Relaxed crystal structures

InWN3 (R3m), relaxed in r2SCAN:
{"group": "R3m", "cell": {"a": 3.384, "c": 18.83}, "sites": [["In", "3a", 0, 0, 0], ["W", "3a", 0, 0, 0.5007], ["N", "3a", 0, 0, 0.1691], ["N", "3a", 0, 0, 0.3976], ["N", "3a", 0, 0, 0.6058]]}

InWN3 (I-42d), relaxed in r2SCAN:
{"group": "I-42d", "cell": {"a": 5.066, "c": 26.032}, "sites": [["In", "4a", 0, 0, 0], ["In", "4b", 0, 0, 0.5], ["W", "8c", 0, 0, 0.1635], ["N", "8d", 0.1866, 0.25, 0.125], ["N", "16e", 0.7893, 0.2979, 0.0436]]}

InWN3 (C2/c), relaxed in r2SCAN:
{"group": "C2/c", "cell": {"a": 10.182, "b": 9.663, "c": 5.637, "beta": 102.31}, "sites": [["In", "4e", 0, 0.9089, 0.25], ["In", "4e", 0, 0.268, 0.25], ["W", "8f", 0.3072, 0.0863, 0.1987], ["N", "8f", 0.1192, 0.0929, 0.1343], ["N", "8f", 0.3785, 0.235, 0.3668], ["N", "8f", 0.3622, 0.0717, -0.1044]]}

InWN3 (R-3), relaxed in r2SCAN:
{"group": "R-3", "cell": {"a": 5.309, "c": 14.841}, "sites": [["In", "6c", 0, 0, 0.3593], ["W", "6c", 0, 0, 0.1405], ["N", "18f", 0.3234, 0.0344, 0.2444]]}

InWN3 (C2/m), relaxed in r2SCAN:
{"group": "C2/m", "cell": {"a": 13.674, "b": 3.308, "c": 6.055, "beta": 99.78}, "sites": [["W", "4i", 0.0817, 0, 0.7858], ["In", "4i", 0.3362, 0, 0.6854], ["N", "4i", 0.1495, 0, 0.0672], ["N", "4i", 0.4885, 0, 0.2555], ["N", "4i", 0.8295, 0, 0.4174]]}

InWN3 (Pna21), relaxed in r2SCAN:
{"group": "Pna2_1", "cell": {"a": 5.46, "b": 9.503, "c": 10.012}, "sites": [["W", "4a", 0.2261, 0.1567, 0.5807], ["In", "4a", 0.6989, 0.0314, 0.7902], ["W", "4a", 0.1574, 0.1579, -0.0049], ["In", "4a", 0.789, 0.1574, 0.3039], ["N", "4a", 0.9349, 0.3367, 0.4205], ["N", "4a", 0.4984, 0.4971, 0.4369], ["N", "4a", 0.6493, 0.9817, 0.1803], ["N", "4a", 0.1389, 0.16, 0.1759], ["N", "4a", 0.8885, 0.1839, 0.6558], ["N", "4a", 0.4853, 0.1813, 0.9348]]}

InWN3 (Pbca), relaxed in r2SCAN:
{"group": "Pbca", "cell": {"a": 19.863, "b": 9.614, "c": 5.86}, "sites": [["In", "8c", 0.377, 0.6603, 0.852], ["In", "8c", 0.3802, 0.4867, 0.352], ["W", "8c", 0.2744, 0.3407, 0.0583], ["W", "8c", 0.4688, 0.3315, 0.8198], ["N", "8c", 0.1804, 0.348, 0.0223], ["N", "8c", 0.3125, 0.5057, 0.0142], ["N", "8c", 0.3063, 0.2039, 0.8538], ["N", "8c", 0.5629, 0.3399, 0.8121], ["N", "8c", 0.4345, 0.4822, 0.6839], ["N", "8c", 0.4445, 0.1761, 0.6373]]}

InWN3 (P1), relaxed in r2SCAN:
{"group": "P1", "cell": {"a": 4.998, "b": 5.013, "c": 68.139, "alpha": 89.62, "beta": 91.54, "gamma": 119.89}, "sites": [["W", "1a", 0.342, 0, 0.0191], ["W", "1a", 0.0048, 0.3372, 0.0191], ["W", "1a", 0.6676, 0.6628, 0.0191], ["W", "1a", 0.693, 0.009, 0.0926], ["W", "1a", 0.0364, 0.6655, 0.0926], ["W", "1a", 0.38, 0.3526, 0.0926], ["W", "1a", 0.4111, 0.0181, 0.1661], ["W", "1a", 0.0679, 0.3615, 0.1661], ["W", "1a", 0.7244, 0.6747, 0.1661], ["W", "1a", 0.7632, 0.0281, 0.2396], ["W", "1a", 0.0984, 0.69, 0.2396], ["W", "1a", 0.4366, 0.3632, 0.2396], ["W", "1a", 0.0203, 0.0044, 0.0552], ["W", "1a", 0.0521, 0.0136, 0.1293], ["W", "1a", 0.0835, 0.0224, 0.2033], ["N", "1a", 0.6605, -0.0022, 0.0006], ["N", "1a", -0.0031, 0.6608, 0.0006], ["N", "1a", 0.3337, 0.3346, 0.0006], ["N", "1a", 0.6872, 0.0023, 0.0377], ["N", "1a", 0.0131, 0.6772, 0.0377], ["N", "1a", 0.3381, 0.3273, 0.0377], ["N", "1a", 0.3493, 0.0067, 0.074], ["N", "1a", 0.0283, 0.3273, 0.074], ["N", "1a", 0.7077, 0.6861, 0.074], ["N", "1a", 0.3667, 0.0113, 0.1112], ["N", "1a", 0.0442, 0.3333, 0.1112], ["N", "1a", 0.7222, 0.6893, 0.1112], ["N", "1a", 0.7376, 0.0158, 0.1475], ["N", "1a", 0.0601, 0.6938, 0.1475], ["N", "1a", 0.382, 0.3378, 0.1475], ["N", "1a", 0.7546, 0.0204, 0.1847], ["N", "1a", 0.076, 0.6995, 0.1847], ["N", "1a", 0.3968, 0.3412, 0.1847], ["N", "1a", 0.4164, 0.0242, 0.221], ["N", "1a", 0.0917, 0.3499, 0.221], ["N", "1a", 0.7661, 0.7002, 0.221], ["N", "1a", 0.444, 0.0285, 0.2582], ["N", "1a", 0.108, 0.3668, 0.2583], ["N", "1a", 0.7698, 0.6927, 0.2582], ["In", "1a", 0.4519, 0.697, 0.2816], ["In", "1a", 0.7832, 0.3621, 0.2843], ["In", "1a", 0.099, 0.0391, 0.3328], ["In", "1a", 0.4219, 0.7027, 0.3244], ["In", "1a", 0.7586, 0.3747, 0.3535], ["In", "1a", 0.0374, 0.0093, 0.3774], ["In", "1a", 0.4043, 0.637, 0.3934], ["In", "1a", 0.7594, 0.307, 0.4121], ["In", "1a", 0.0023, -0.0935, 0.4291], ["In", "1a", 0.0519, 0.4121, 0.4568], ["In", "1a", 0.4105, 0.0829, 0.4674], ["In", "1a", -0.0936, -0.0186, 0.4987], ["In", "1a", 0.244, 0.6363, 0.5019], ["In", "1a", 0.3194, 0.662, 0.9755], ["In", "1a", 0.652, 0.3269, 0.9755], ["N", "1a", 0.295, -0.0199, 0.4035], ["N", "1a", 0.5325, 0.3792, 0.5515], ["N", "1a", 0.6324, 0.2285, 0.5518], ["N", "1a", -0.0171, -0.0556, 0.5899], ["N", "1a", -0.2448, -0.1556, 0.5964], ["N", "1a", 0.1085, 0.5102, 0.6316], ["N", "1a", 0.2249, 0.7392, 0.6384], ["N", "1a", 0.5689, 0.4078, 0.6735], ["N", "1a", 0.6877, 0.2944, 0.6801], ["N", "1a", 0.0391, -0.0316, 0.7153], ["N", "1a", -0.1879, -0.1414, 0.7219], ["N", "1a", 0.1613, 0.5323, 0.7569], ["N", "1a", 0.2792, 0.4174, 0.7634], ["N", "1a", 0.6221, 0.0835, 0.7985], ["N", "1a", 0.7414, 0.3144, 0.805], ["N", "1a", 0.0885, -0.0193, 0.84], ["N", "1a", -0.1377, -0.1401, 0.8467], ["N", "1a", 0.2068, 0.5236, 0.8817], ["N", "1a", 0.3284, 0.7556, 0.888], ["N", "1a", -0.1106, -0.1491, 0.9245], ["N", "1a", 0.0178, 0.102, 0.9257]]}

InWN3 (I212121), relaxed in r2SCAN:
{"group": "I2_12_12_1", "cell": {"a": 6.378, "b": 18.684, "c": 8.757}, "sites": [["W", "4b", 0.25, 0.9352, 0], ["In", "4b", 0.25, 0.2528, 0], ["In", "4b", 0.25, 0.5797, 0], ["In", "8d", 0.4998, 0.1625, 0.2524], ["W", "4c", 0, 0.25, 0.379], ["W", "8d", -0.011, 0.5855, 0.3661], ["N", "8d", 0.2414, 0.2514, 0.2566], ["N", "8d", -0.0094, 0.3354, 0.4976], ["N", "8d", 0.2255, 0.5857, 0.2579], ["N", "8d", 0.7674, 0.5879, 0.224], ["N", "8d", -0.007, 0.6644, 0.498], ["N", "8d", -0.0241, 0.4976, 0.4908]]}

InWN3 (Pnma), relaxed in r2SCAN:
{"group": "Pnma", "cell": {"a": 6.052, "b": 3.306, "c": 13.463}, "sites": [["W", "4c", 0.3524, 0.25, 0.8323], ["In", "4c", 0.1537, 0.25, 0.0856], ["N", "4c", 0.6038, 0.25, 0.9028], ["N", "4c", 0.3508, 0.75, 0.7615], ["N", "4c", 0.1109, 0.25, 0.9192]]}
